Relaxed structures from a DFT study of these cases:
- a Si dangling bond (backed by three C) with N in place of the Si near the interface of SiO2 on the polar faces of 4H-SiC
- a Si dangling bond (backed by three C) near the interface of SiO2 on the polar faces of 4H-SiC

They can include metastable forms and reference structures, such as a clean host or a free molecule. Learned potentials proposed many of the starting structures, and made any amorphous part.

A periodic cell (C91H7NO63Si119), relaxed in r2SCAN:
281
Lattice="11.0972 0 0 -0.4268 11.089 0 -0.8096 0.6209 25.9901" pbc="T T T"
C 4.063 4.632 0.498
C 4.935 1.632 0.645
C 3.173 7.622 0.62
C 7.964 1.038 0.732
C 0.975 5.298 0.722
C 6.161 6.859 0.694
C 8.278 9.025 0.694
C 10.854 0.109 0.757
C 1.89 2.379 0.755
C 10.017 3.048 0.779
C 7.037 3.886 0.772
C 9.187 6.064 0.81
C 0.187 8.286 0.797
C 5.307 9.814 0.778
C 2.321 10.557 0.753
Si 3.629 2.896 1.23
Si 2.758 5.85 1.165
Si 6.6 2.172 1.344
Si 5.742 5.126 1.288
Si 7.857 7.318 1.345
Si 4.881 8.082 1.327
Si 1.899 8.816 1.337
Si 7.037 10.318 1.266
Si 1.463 0.658 1.374
Si 0.609 3.576 1.378
Si 8.741 4.314 1.385
Si -0.221 6.582 1.429
Si 9.986 9.497 1.37
Si 4.037 11.04 1.358
Si 9.637 1.362 1.49
C 2.757 5.84 3.121
C 6.6 2.149 3.233
C 3.626 2.896 3.16
C 5.735 5.108 3.19
C 7.881 7.316 3.229
C 4.885 8.069 3.212
C 1.912 8.803 3.226
C 7.04 10.309 3.188
C 4.041 11.034 3.238
C 1.474 0.666 3.255
C 9.608 1.386 3.326
C 0.625 3.606 3.258
C 8.741 4.353 3.259
C -0.215 6.569 3.283
C 10.005 9.519 3.252
Si 5.316 3.385 3.841
Si 2.347 4.123 3.817
Si 4.456 6.338 3.82
Si 1.504 7.069 3.845
Si 6.599 8.568 3.833
Si 6.177 0.427 3.859
Si 3.191 1.176 3.854
Si 0.216 1.892 3.917
Si 8.305 2.63 3.889
Si 10.451 4.841 3.888
Si 7.444 5.592 3.852
Si 9.588 7.802 3.883
Si 3.614 9.304 3.861
Si 0.625 10.024 3.874
Si 8.732 10.749 3.894
C 5.322 3.38 5.745
C 2.351 4.122 5.731
C 7.451 5.595 5.746
C 4.464 6.341 5.726
C 1.503 7.071 5.741
C 6.601 8.564 5.735
C 6.179 0.417 5.755
C 3.193 1.171 5.759
C 0.209 1.893 5.792
C 8.305 2.631 5.771
C 10.451 4.846 5.767
C 9.594 7.806 5.766
C 3.618 9.302 5.757
C 0.63 10.027 5.77
C 8.733 10.754 5.776
Si 1.491 0.665 6.403
Si 9.587 1.394 6.388
Si 6.594 2.138 6.383
Si 3.621 2.892 6.388
Si 0.648 3.625 6.38
Si 8.737 4.361 6.376
Si 5.74 5.11 6.365
Si 2.772 5.841 6.377
Si -0.207 6.577 6.366
Si 7.876 7.326 6.365
Si 4.897 8.065 6.37
Si 1.917 8.796 6.384
Si 10.019 9.531 6.396
Si 7.025 10.277 6.397
Si 4.046 11.025 6.392
C -0.199 6.582 8.241
C 7.878 7.333 8.244
C 1.49 0.667 8.295
C 9.587 1.392 8.262
C 6.592 2.132 8.27
C 3.623 2.887 8.29
C 0.654 3.624 8.258
C 8.742 4.361 8.256
C 5.74 5.114 8.253
C 2.771 5.841 8.274
C 4.903 8.065 8.266
C 1.919 8.796 8.272
C 10.022 9.536 8.281
C 7.027 10.281 8.29
C 4.045 11.022 8.292
Si 9.182 6.117 8.838
Si 7.884 0.92 8.924
Si 4.892 1.655 8.948
Si 1.92 2.398 8.929
Si 10.047 3.108 8.857
Si 7.007 3.863 8.855
Si 4.045 4.612 8.924
Si 1.063 5.345 8.902
Si 6.182 6.834 8.899
Si 3.203 7.566 8.907
Si 0.211 8.301 8.895
Si 8.31 9.048 8.91
Si 5.321 9.786 8.926
Si 2.342 10.517 8.921
Si -0.653 11.266 8.913
C 10.057 3.097 10.72
C 7.003 3.86 10.713
C 9.197 6.127 10.693
C 7.886 0.927 10.837
C 1.917 2.402 10.838
C 4.048 4.618 10.836
C 1.064 5.336 10.804
C 6.193 6.837 10.802
C 3.214 7.567 10.806
C 0.208 8.298 10.781
C 8.313 9.049 10.808
C 5.323 9.788 10.831
C 2.337 10.509 10.816
C -0.657 11.274 10.807
C 4.888 1.656 10.881
Si 8.755 4.368 11.129
Si 1.486 0.661 11.42
Si 5.779 5.104 11.41
Si 2.758 5.858 11.441
Si -0.205 6.572 11.41
Si 7.918 7.301 11.408
Si 1.907 8.768 11.421
Si 10.032 9.542 11.408
Si 9.596 1.426 11.461
Si 6.614 2.173 11.47
Si 3.606 2.912 11.511
Si 0.613 3.617 11.456
Si 4.918 8.064 11.466
Si 7.033 10.282 11.451
Si 4.027 10.997 11.485
C 8.787 4.385 12.858
C 1.499 0.625 13.278
C 5.795 5.108 13.294
C 2.628 5.996 13.343
C -0.029 6.618 13.341
C 7.989 7.268 13.31
C 1.85 8.574 13.314
C 10.036 9.562 13.282
C 7.035 10.282 13.342
C 9.594 1.453 13.439
C 6.624 2.196 13.408
C 0.572 3.604 13.404
C 4.949 8.064 13.411
C 3.999 10.966 13.402
C 3.571 2.967 13.471
N 1.482 7.062 13.672
Si 7.66 5.459 13.836
Si 8.387 2.9 13.906
Si 10.271 4.822 13.897
Si 4.502 6.342 13.939
Si 9.712 7.823 13.896
Si 0.643 9.966 13.918
Si 8.744 10.78 13.947
Si 6.166 0.423 13.973
Si 3.161 1.159 13.975
Si 0.238 1.846 13.998
Si 5.339 3.438 13.987
Si 2.2 4.261 14.044
Si 6.707 8.523 13.977
Si 3.542 9.166 14.044
C 8.753 4.417 15.184
O 9.597 7.968 15.524
O 6.034 0.432 15.584
O 2.954 1.036 15.607
O 5.467 3.664 15.623
O 4.758 6.213 15.563
O 7.022 8.551 15.611
O 0.693 10.187 15.559
O 8.749 10.523 15.581
O 0.423 1.636 15.659
O 1.919 4.485 15.657
O 3.332 8.983 15.666
Si 1.534 0.535 16.234
Si 8.512 9.011 16.155
H 8.726 4.447 16.27
Si 5.133 4.963 16.537
O 2.295 6.802 16.939
H 10.369 1.749 17.09
Si 2.314 5.19 17.067
Si 3.013 8.251 17.09
Si 6.178 0.732 17.15
O 7.409 1.762 17.329
O 3.807 4.667 17.41
O 4.842 1.447 17.74
O 6.225 5.312 17.671
O 8.732 8.967 17.729
O 4.461 8.126 17.807
O 6.006 10.374 17.848
O 1.206 11.506 17.837
O 9.983 1.537 17.951
O 2.049 9.105 18.074
O 1.446 4.648 18.324
Si 8.57 2.149 18.387
O 8.677 3.773 18.524
Si 5.508 9.038 18.629
O 8.901 6.483 18.709
Si 1.438 10.322 18.949
Si 8.342 7.99 18.953
O 6.727 8.059 19.04
Si 4.504 2.22 19.128
O 2.944 2.631 19.228
Si 5.837 5.046 19.263
O 5.442 3.486 19.387
Si 8.657 5.076 19.492
Si 1.845 3.738 19.625
O 0.015 10.011 19.639
O 8.136 1.445 19.779
H 4.789 5.932 19.757
O 4.794 9.551 19.971
O 7.183 5.223 20.148
O 0.494 3.027 20.17
O 2.453 10.663 20.188
O 4.901 1.173 20.286
O 8.993 8.59 20.294
O 9.759 4.877 20.65
Si 4.013 10.767 20.671
Si 10.055 9.688 20.819
O 2.417 4.66 20.862
Si 8.65 1.169 21.28
Si -0.541 3.615 21.285
O 9.231 10.988 21.321
O 9.509 2.478 21.723
O 1.049 6.707 21.747
O -0.249 9.026 22.067
O 7.331 0.94 22.21
Si 1.643 5.253 22.165
O 4.503 10.672 22.215
O 0.396 4.227 22.483
Si 0.19 7.643 22.753
Si 5.608 11.518 23.064
O 9.966 6.796 23.201
O 2.529 5.506 23.498
O 5.214 1.562 23.84
O 1.143 7.925 24.039
O 8.836 4.459 24.096
O 4.109 3.699 24.22
O 9.772 2.032 24.313
O 5.079 5.988 24.305
O 3.939 8.181 24.263
O 6.682 8.239 24.276
O 2.394 10.119 24.331
O 8.706 10.378 24.328
O 6.154 10.64 24.294
O 0.001 11.23 24.33
O 2.616 1.587 24.367
Si 9.595 5.876 24.469
Si 3.676 5.175 24.6
Si 4.071 2.204 24.752
Si 5.323 7.51 24.815
Si 2.444 8.562 24.761
Si 7.315 9.668 24.83
Si 1.5 11.318 24.901
Si 9.634 11.625 24.882
Si 8.803 3.12 25.042
O 7.451 2.137 25.322
O -0.087 5.663 25.281
O 8.554 6.762 25.352
H 0.999 3.012 25.65
H 6.259 4.494 25.667
H -0.642 8.86 25.691
H 4.466 10.447 25.676

A periodic cell (C91H7NO63Si119, charge -2), relaxed in r2SCAN:
281
Lattice="11.0972 0 0 -0.4268 11.089 0 -0.8096 0.6209 25.9901" pbc="T T T"
C 4.057 4.629 0.498
C 4.93 1.628 0.643
C 3.168 7.618 0.621
C 7.96 1.034 0.73
C 0.971 5.293 0.722
C 6.155 6.855 0.693
C 8.272 9.021 0.691
C 10.85 0.104 0.755
C 1.885 2.374 0.753
C 10.014 3.044 0.778
C 7.032 3.882 0.769
C 9.182 6.059 0.806
C 0.181 8.281 0.794
C 5.303 9.809 0.774
C 2.316 10.553 0.752
Si 3.623 2.891 1.235
Si 2.752 5.846 1.172
Si 6.595 2.168 1.347
Si 5.736 5.121 1.292
Si 7.852 7.314 1.348
Si 4.876 8.078 1.331
Si 1.893 8.81 1.342
Si 7.032 10.314 1.271
Si 1.458 0.654 1.379
Si 0.605 3.571 1.383
Si 8.736 4.31 1.388
Si -0.227 6.577 1.432
Si 9.981 9.492 1.374
Si 4.033 11.035 1.361
Si 9.632 1.357 1.493
C 2.75 5.835 3.119
C 6.594 2.143 3.228
C 3.62 2.891 3.156
C 5.728 5.103 3.187
C 7.876 7.311 3.224
C 4.878 8.064 3.209
C 1.905 8.797 3.224
C 9.999 9.513 3.249
C 7.035 10.304 3.184
C 4.035 11.028 3.235
C 1.468 0.66 3.253
C 9.603 1.379 3.322
C 0.619 3.6 3.255
C 8.736 4.347 3.254
C -0.222 6.563 3.28
Si 5.31 3.378 3.846
Si 2.341 4.117 3.825
Si 4.449 6.333 3.826
Si 6.592 8.563 3.838
Si 6.171 0.42 3.864
Si 3.185 1.17 3.861
Si 0.211 1.887 3.924
Si 8.299 2.623 3.893
Si 10.446 4.835 3.894
Si 7.438 5.586 3.856
Si 1.496 7.064 3.854
Si 9.582 7.796 3.89
Si 3.606 9.299 3.868
Si 0.618 10.018 3.883
Si 8.727 10.742 3.901
C 6.171 0.408 5.749
C 5.314 3.372 5.738
C 2.345 4.117 5.727
C 7.443 5.588 5.738
C 4.455 6.336 5.721
C 1.494 7.065 5.74
C 6.593 8.558 5.728
C 3.185 1.165 5.756
C 0.203 1.889 5.79
C 8.298 2.622 5.764
C 10.445 4.84 5.763
C 9.587 7.799 5.763
C 3.608 9.296 5.754
C 0.622 10.022 5.768
C 8.727 10.746 5.773
Si 1.483 0.66 6.415
Si 9.581 1.386 6.397
Si 6.587 2.129 6.387
Si 3.614 2.886 6.398
Si 0.642 3.621 6.393
Si 8.73 4.352 6.381
Si 5.73 5.104 6.369
Si 2.763 5.836 6.391
Si -0.215 6.569 6.382
Si 7.868 7.319 6.372
Si 4.889 8.06 6.378
Si 1.907 8.79 6.399
Si 10.013 9.522 6.411
Si 7.019 10.269 6.405
Si 4.037 11.018 6.402
C 8.733 4.348 8.241
C 5.728 5.107 8.239
C -0.211 6.572 8.242
C 7.868 7.326 8.234
C 1.482 0.661 8.293
C 9.582 1.382 8.258
C 6.582 2.119 8.257
C 3.615 2.882 8.286
C 0.649 3.622 8.258
C 2.761 5.837 8.273
C 4.895 8.061 8.258
C 1.906 8.789 8.274
C 10.016 9.525 8.282
C 7.021 10.274 8.286
C 4.036 11.016 8.286
Si 6.994 3.852 8.847
Si 9.166 6.105 8.849
Si 7.878 0.914 8.931
Si 1.912 2.393 8.944
Si 10.043 3.1 8.863
Si 4.033 4.609 8.937
Si 1.054 5.345 8.936
Si 6.172 6.825 8.903
Si 3.195 7.563 8.918
Si 0.199 8.283 8.928
Si 8.304 9.037 8.923
Si 5.314 9.782 8.935
Si 2.334 10.511 8.937
Si -0.66 11.254 8.928
Si 4.883 1.648 8.959
C 10.058 3.088 10.71
C 6.982 3.841 10.684
C 9.171 6.106 10.676
C 7.884 0.922 10.83
C 1.91 2.396 10.837
C 4.037 4.618 10.835
C 1.063 5.342 10.824
C 6.179 6.825 10.785
C 3.217 7.576 10.795
C 0.202 8.273 10.798
C 8.307 9.036 10.807
C 5.321 9.79 10.823
C 2.332 10.507 10.815
C -0.663 11.259 10.81
C 4.878 1.65 10.871
Si 8.734 4.35 11.115
Si 1.482 0.652 11.433
Si 5.776 5.091 11.407
Si 7.902 7.282 11.421
Si 1.909 8.762 11.443
Si 10.033 9.516 11.43
Si 9.596 1.421 11.469
Si 6.603 2.163 11.471
Si 3.598 2.913 11.52
Si 0.612 3.624 11.471
Si 2.767 5.886 11.479
Si -0.239 6.545 11.513
Si 4.924 8.066 11.473
Si 7.033 10.275 11.456
Si 4.024 10.991 11.518
C 8.721 4.29 12.83
C 1.498 0.612 13.284
C 5.844 5.072 13.28
C -0.359 6.463 13.313
C 7.908 7.271 13.31
C 1.937 8.667 13.288
C 10.03 9.523 13.292
C 7.044 10.289 13.336
C 9.599 1.44 13.432
C 6.611 2.17 13.401
C 0.564 3.616 13.403
C 2.824 6.076 13.365
C 5.001 8.069 13.376
C 4.031 10.976 13.41
C 3.558 2.98 13.462
Si 10.191 4.811 13.828
Si 7.657 5.427 13.802
Si 8.353 2.863 13.895
Si 4.606 6.336 13.893
Si 9.654 7.741 13.874
Si 0.657 9.92 13.911
Si 8.759 10.761 13.934
Si 6.156 0.416 13.957
Si 3.18 1.148 13.961
Si 0.249 1.853 13.985
Si 5.334 3.424 13.968
Si 2.191 4.357 14.018
Si 6.694 8.532 13.953
N 2.374 7.371 14.053
Si 3.543 9.029 14.074
C 8.72 4.387 15.149
O 4.835 6.228 15.538
O 9.536 7.932 15.515
O 6.076 0.444 15.583
O 2.957 1.054 15.601
O 5.459 3.649 15.614
O 1.941 4.537 15.649
O 6.985 8.585 15.603
O 0.705 10.169 15.56
O 8.752 10.524 15.576
O 0.415 1.623 15.657
O 3.409 9.148 15.737
Si 8.49 9.006 16.123
Si 1.541 0.527 16.203
H 8.696 4.439 16.235
Si 5.161 4.97 16.502
Si 2.347 5.241 17.042
O 2.334 6.849 16.986
Si 6.185 0.744 17.136
H 10.367 1.702 17.058
Si 3.049 8.302 17.074
O 7.399 1.792 17.352
O 3.837 4.706 17.401
O 4.844 1.453 17.739
O 6.256 5.301 17.654
O 8.719 8.981 17.71
O 1.636 0.43 17.822
O 4.484 8.139 17.829
O 9.99 1.546 17.939
O 6.022 10.406 17.877
O 2.085 9.124 18.106
O 1.48 4.685 18.311
Si 8.583 2.162 18.377
O 8.702 3.781 18.545
Si 5.522 9.06 18.633
O 8.908 6.5 18.717
Si 8.351 8.012 18.934
Si 1.457 10.351 18.935
Si 4.512 2.237 19.115
O 6.74 8.085 19.071
O 2.952 2.646 19.233
Si 5.841 5.061 19.233
O 5.441 3.506 19.393
Si 8.656 5.094 19.49
Si 1.86 3.769 19.598
H 4.801 5.955 19.729
O 0.039 10.046 19.654
O 8.159 1.458 19.782
O 4.808 9.574 19.985
O 7.179 5.235 20.14
O 0.501 3.068 20.151
O 2.462 10.707 20.19
O 4.917 1.202 20.289
O 9.017 8.607 20.277
O 9.747 4.9 20.668
Si 4.023 10.796 20.66
Si 10.069 9.705 20.81
O 2.428 4.676 20.859
Si 8.667 1.183 21.277
Si -0.534 3.637 21.271
O 9.24 10.995 21.335
O 9.534 2.487 21.724
O 1.05 6.718 21.747
O -0.251 9.033 22.072
O 7.347 0.962 22.218
Si 1.649 5.262 22.156
O 4.505 10.703 22.214
O 0.403 4.239 22.477
Si 0.186 7.649 22.749
Si 5.618 11.536 23.058
O 9.964 6.797 23.201
O 2.529 5.518 23.496
O 5.226 1.576 23.849
O 1.134 7.924 24.042
O 8.837 4.454 24.095
O 4.09 3.697 24.217
O 9.772 2.028 24.314
O 5.075 5.984 24.305
O 3.931 8.174 24.263
O 6.673 8.24 24.275
O 2.389 10.111 24.332
O 8.705 10.374 24.329
O 6.157 10.644 24.283
O -0.001 11.228 24.33
O 2.62 1.575 24.363
Si 9.593 5.873 24.467
Si 3.669 5.176 24.602
Si 4.07 2.203 24.755
Si 5.317 7.506 24.819
Si 2.437 8.556 24.765
Si 7.31 9.669 24.83
Si 1.498 11.312 24.904
Si 9.633 11.62 24.885
Si 8.803 3.117 25.044
O 7.452 2.132 25.32
O -0.09 5.662 25.279
O 8.547 6.756 25.346
H 0.994 3.007 25.648
H 6.254 4.489 25.665
H -0.647 8.856 25.689
H 4.462 10.443 25.672

A periodic cell (C91H7NO63Si119, charge -1, net moment 1 μB), relaxed in r2SCAN:
281
Lattice="11.0972 0 0 -0.4268 11.089 0 -0.8096 0.6209 25.9901" pbc="T T T"
C 4.062 4.632 0.496
C 4.935 1.632 0.642
C 3.172 7.623 0.619
C 7.964 1.038 0.731
C 0.975 5.298 0.722
C 6.16 6.86 0.692
C 8.277 9.026 0.691
C 10.853 0.109 0.755
C 1.889 2.38 0.754
C 10.018 3.049 0.778
C 7.037 3.887 0.77
C 9.187 6.065 0.808
C 0.186 8.287 0.795
C 5.307 9.814 0.776
C 2.32 10.558 0.753
Si 3.629 2.896 1.232
Si 2.757 5.85 1.168
Si 6.6 2.173 1.345
Si 5.741 5.127 1.289
Si 7.856 7.319 1.346
Si 4.88 8.083 1.328
Si 1.898 8.816 1.339
Si 7.036 10.319 1.269
Si 1.462 0.659 1.376
Si 0.61 3.576 1.381
Si 8.742 4.315 1.386
Si -0.222 6.583 1.431
Si 9.985 9.497 1.371
Si 4.037 11.04 1.359
Si 9.637 1.363 1.491
C 2.758 5.841 3.12
C 6.601 2.149 3.23
C 3.627 2.896 3.157
C 5.735 5.109 3.188
C 7.882 7.317 3.226
C 4.884 8.069 3.21
C 1.911 8.803 3.225
C 7.04 10.31 3.186
C 4.041 11.034 3.235
C 1.474 0.666 3.253
C 9.609 1.387 3.324
C 0.625 3.607 3.256
C 8.743 4.354 3.256
C -0.215 6.57 3.282
C 10.005 9.519 3.251
Si 5.317 3.385 3.842
Si 2.348 4.123 3.821
Si 4.456 6.338 3.823
Si 6.598 8.569 3.836
Si 6.177 0.428 3.862
Si 3.191 1.175 3.856
Si 0.217 1.894 3.921
Si 8.305 2.631 3.891
Si 10.453 4.842 3.891
Si 7.446 5.593 3.853
Si 1.504 7.069 3.85
Si 9.588 7.802 3.887
Si 3.614 9.304 3.865
Si 0.625 10.024 3.879
Si 8.732 10.75 3.897
C 5.323 3.379 5.74
C 2.354 4.123 5.729
C 7.454 5.595 5.741
C 4.465 6.34 5.724
C 1.505 7.071 5.742
C 6.6 8.564 5.733
C 6.178 0.417 5.752
C 3.193 1.17 5.754
C 0.211 1.896 5.792
C 8.307 2.633 5.768
C 10.454 4.848 5.766
C 9.595 7.806 5.766
C 3.618 9.301 5.755
C 0.631 10.028 5.769
C 8.732 10.756 5.774
Si 1.492 0.667 6.409
Si 9.589 1.397 6.392
Si 6.596 2.139 6.385
Si 3.623 2.889 6.39
Si 0.652 3.629 6.389
Si 8.739 4.363 6.38
Si 5.743 5.109 6.367
Si 2.774 5.841 6.388
Si -0.205 6.577 6.376
Si 7.876 7.326 6.369
Si 4.895 8.064 6.377
Si 1.918 8.796 6.393
Si 10.019 9.533 6.4
Si 7.024 10.278 6.4
Si 4.045 11.024 6.397
C 5.747 5.111 8.243
C -0.196 6.584 8.245
C 7.876 7.334 8.241
C 1.491 0.67 8.294
C 9.589 1.397 8.26
C 6.595 2.131 8.265
C 3.627 2.881 8.28
C 0.66 3.631 8.263
C 8.748 4.364 8.253
C 2.777 5.838 8.278
C 4.899 8.062 8.266
C 1.919 8.795 8.275
C 10.019 9.541 8.277
C 7.024 10.283 8.287
C 4.043 11.019 8.289
Si 9.182 6.122 8.845
Si 7.886 0.921 8.926
Si 1.925 2.403 8.937
Si 10.055 3.113 8.863
Si 7.014 3.862 8.857
Si 4.056 4.603 8.927
Si 1.073 5.352 8.93
Si 6.178 6.83 8.902
Si 3.199 7.561 8.931
Si 0.206 8.306 8.899
Si 8.306 9.049 8.911
Si 5.318 9.782 8.93
Si 2.339 10.517 8.931
Si -0.653 11.271 8.916
Si 4.895 1.65 8.951
C 10.07 3.106 10.719
C 7.022 3.854 10.709
C 9.192 6.139 10.693
C 7.893 0.927 10.832
C 1.925 2.412 10.838
C 4.071 4.598 10.808
C 1.077 5.356 10.831
C 6.183 6.83 10.796
C 3.2 7.564 10.824
C 0.19 8.314 10.773
C 8.301 9.054 10.802
C 5.317 9.781 10.827
C 2.327 10.511 10.82
C -0.659 11.285 10.803
C 4.897 1.641 10.874
Si 8.768 4.376 11.132
Si 1.483 0.677 11.425
Si 5.792 5.089 11.415
Si -0.211 6.595 11.425
Si 7.898 7.307 11.409
Si 1.88 8.767 11.439
Si 10.014 9.558 11.408
Si 7.023 10.284 11.449
Si 9.601 1.44 11.464
Si 6.622 2.168 11.469
Si 3.626 2.903 11.517
Si 0.627 3.64 11.472
Si 2.799 5.837 11.514
Si 4.903 8.055 11.477
Si 4.022 10.985 11.489
C 8.827 4.406 12.858
C 1.478 0.675 13.28
C 5.881 5.075 13.295
C 2.929 5.768 13.317
C -0.142 6.729 13.342
C 7.918 7.291 13.307
C 1.721 8.654 13.324
C 9.984 9.606 13.277
C 7.012 10.29 13.335
C 9.599 1.482 13.44
C 6.643 2.182 13.401
C 0.603 3.651 13.41
C 4.916 8.04 13.406
C 3.982 10.924 13.398
C 3.611 2.887 13.469
Si 7.679 5.46 13.825
Si 8.403 2.922 13.899
Si 10.295 4.878 13.9
Si 4.561 6.269 13.91
N 1.106 7.378 13.925
Si 9.603 7.876 13.878
Si 0.585 10.043 13.906
Si 8.711 10.816 13.942
Si 6.144 0.414 13.961
Si 3.17 1.129 13.969
Si 0.246 1.903 14.001
Si 5.362 3.416 13.976
Si 2.295 4.239 14.021
Si 6.646 8.534 13.973
Si 3.475 9.116 14.026
C 8.769 4.437 15.179
O 9.519 8.001 15.51
O 6.02 0.438 15.578
O 2.955 1.01 15.605
O 5.482 3.633 15.621
O 4.831 6.193 15.554
O 6.96 8.592 15.612
O 0.634 10.224 15.554
O 8.699 10.563 15.581
O 0.429 1.68 15.667
O 2.005 4.417 15.653
O 3.289 8.963 15.656
Si 8.453 9.049 16.145
Si 1.521 0.553 16.225
H 8.733 4.469 16.265
Si 5.17 4.944 16.525
Si 2.356 5.154 17.045
O 2.305 6.766 16.955
Si 6.168 0.739 17.138
H 10.374 1.76 17.077
Si 2.99 8.228 17.072
O 7.403 1.764 17.33
O 3.854 4.667 17.431
O 4.84 1.462 17.738
O 6.263 5.275 17.673
O 8.697 8.994 17.721
O 4.441 8.134 17.796
O 1.204 11.508 17.833
O 9.984 1.545 17.937
O 5.987 10.385 17.854
O 2.025 9.084 18.064
O 1.472 4.615 18.304
Si 8.571 2.153 18.374
O 8.683 3.775 18.527
Si 5.492 9.036 18.613
O 8.898 6.497 18.706
Si 8.327 8.002 18.936
Si 1.434 10.315 18.93
O 6.712 8.055 19.027
Si 4.513 2.218 19.134
O 2.952 2.615 19.257
Si 5.846 5.037 19.256
O 5.448 3.481 19.422
Si 8.657 5.086 19.483
Si 1.851 3.731 19.616
O 0.013 10.014 19.637
H 4.803 5.934 19.741
O 8.141 1.446 19.771
O 4.794 9.533 19.975
O 0.495 3.028 20.169
O 7.189 5.225 20.15
O 2.454 10.652 20.173
O 4.913 1.156 20.28
O 8.976 8.604 20.281
O 9.764 4.888 20.641
Si 4.012 10.754 20.659
Si 10.047 9.692 20.807
O 2.413 4.662 20.857
Si 8.65 1.175 21.272
Si -0.542 3.621 21.275
O 9.233 10.994 21.322
O 9.504 2.487 21.718
O 1.049 6.71 21.746
O -0.262 9.023 22.06
O 7.329 0.943 22.203
Si 1.641 5.253 22.159
O 4.498 10.668 22.21
O 0.391 4.232 22.479
Si 0.186 7.645 22.747
Si 5.605 11.517 23.053
O 9.965 6.796 23.2
O 2.526 5.504 23.495
O 5.211 1.56 23.834
O 1.139 7.931 24.034
O 8.836 4.459 24.096
O 4.109 3.699 24.219
O 9.772 2.032 24.311
O 5.076 5.989 24.302
O 3.935 8.18 24.262
O 6.679 8.241 24.275
O 2.393 10.12 24.331
O 8.705 10.38 24.327
O 6.153 10.641 24.285
O 0 11.23 24.329
O 2.615 1.587 24.366
Si 9.595 5.876 24.469
Si 3.674 5.175 24.598
Si 4.072 2.204 24.75
Si 5.32 7.511 24.815
Si 2.441 8.563 24.76
Si 7.312 9.671 24.828
Si 1.499 11.319 24.903
Si 9.634 11.625 24.883
Si 8.803 3.12 25.042
O 7.451 2.137 25.32
O -0.087 5.666 25.28
O 8.553 6.763 25.349
H 0.998 3.012 25.649
H 6.259 4.495 25.665
H -0.642 8.86 25.69
H 4.467 10.447 25.673
